Relaxed structures: KAg3CdC6N6

In KAg3CdC6N6, every Cd atom was replaced by Zn or Hg. Each began in the structure of KAg3CdC6N6, and the atoms and the lattice relaxed within its symmetry.

KAg3CdC6N6 (P312), relaxed in HSE06 (VASP):
{"group": "P312", "cell": {"a": 7.19, "c": 8.233}, "sites": [["Ag", "3k", 0.3456, 0.1728, 0.5], ["C", "6l", 0.3351, 0.0168, 0.2888], ["Cd", "1c", "1/3", "2/3", 0], ["K", "1a", 0, 0, 0], ["N", "6l", 0.0771, 0.3988, 0.1705]]}

KAg3ZnC6N6 (P312), relaxed in PBEsol (VASP) (doubtful: it relaxed to a cell whose proportions differ from the given one's by over 8%):
{"group": "P312", "cell": {"a": 6.674, "c": 8.033}, "sites": [["Ag", "3k", 0.3522, 0.1761, 0.5], ["C", "6l", 0.3433, 0.0155, 0.2856], ["K", "1a", 0, 0, 0], ["N", "6l", 0.0817, 0.4159, 0.162], ["Zn", "1c", "1/3", "2/3", 0]]}

KAg3ZnC6N6 (P312), relaxed in r2SCAN (VASP) (doubtful: it relaxed to a cell whose proportions differ from the given one's by over 8%):
{"group": "P312", "cell": {"a": 6.711, "c": 8.082}, "sites": [["Ag", "3k", 0.3463, 0.1732, 0.5], ["C", "6l", 0.341, 0.0141, 0.2839], ["K", "1a", 0, 0, 0], ["N", "6l", 0.0808, 0.4152, 0.1615], ["Zn", "1c", "1/3", "2/3", 0]]}

KAg3HgC6N6 (P312), relaxed in PBEsol (VASP) (doubtful: it relaxed to a cell whose proportions differ from the given one's by over 8%):
{"group": "P312", "cell": {"a": 6.72, "c": 8.518}, "sites": [["Ag", "3k", 0.3539, 0.177, 0.5], ["C", "6l", 0.341, 0.0266, 0.2929], ["Hg", "1c", "1/3", "2/3", 0], ["K", "1a", 0, 0, 0], ["N", "6l", 0.0594, 0.3858, 0.1706]]}

KAg3HgC6N6 (P312), relaxed in r2SCAN (VASP) (doubtful: it relaxed to a cell whose proportions differ from the given one's by over 8%):
{"group": "P312", "cell": {"a": 6.743, "c": 8.599}, "sites": [["Ag", "3k", 0.3459, 0.173, 0.5], ["C", "6l", 0.3381, 0.0253, 0.2917], ["Hg", "1c", "1/3", "2/3", 0], ["K", "1a", 0, 0, 0], ["N", "6l", 0.057, 0.3849, 0.1706]]}

KAg3ZnC6N6 (P312), held on the lattice of KAg3CdC6N6, relaxed in HSE06 (VASP):
{"group": "P312", "cell": {"a": 7.193, "c": 8.23}, "sites": [["Ag", "3k", 0.3339, 0.167, 0.5], ["C", "6l", 0.3295, 0.0014, 0.2871], ["K", "1a", 0, 0, 0], ["N", "6l", 0.0949, 0.4187, 0.1716], ["Zn", "1c", "1/3", "2/3", 0]]}

KAg3ZnC6N6 (P312), held on the lattice of KAg3CdC6N6, relaxed in PBEsol (VASP) (doubtful: it relaxed to a cell whose proportions differ from the given one's by over 8%):
{"group": "P312", "cell": {"a": 6.738, "c": 8.414}, "sites": [["Ag", "3k", 0.3443, 0.1722, 0.5], ["C", "6l", 0.3369, 0.0106, 0.2895], ["K", "1a", 0, 0, 0], ["N", "6l", 0.0839, 0.4131, 0.1702], ["Zn", "1c", "1/3", "2/3", 0]]}

KAg3ZnC6N6 (P312), held on the lattice of KAg3CdC6N6, relaxed in r2SCAN (VASP) (doubtful: it relaxed to a cell whose proportions differ from the given one's by over 8%):
{"group": "P312", "cell": {"a": 6.762, "c": 8.486}, "sites": [["Ag", "3k", 0.3398, 0.1699, 0.5], ["C", "6l", 0.3351, 0.0097, 0.2872], ["K", "1a", 0, 0, 0], ["N", "6l", 0.0827, 0.4117, 0.1693], ["Zn", "1c", "1/3", "2/3", 0]]}
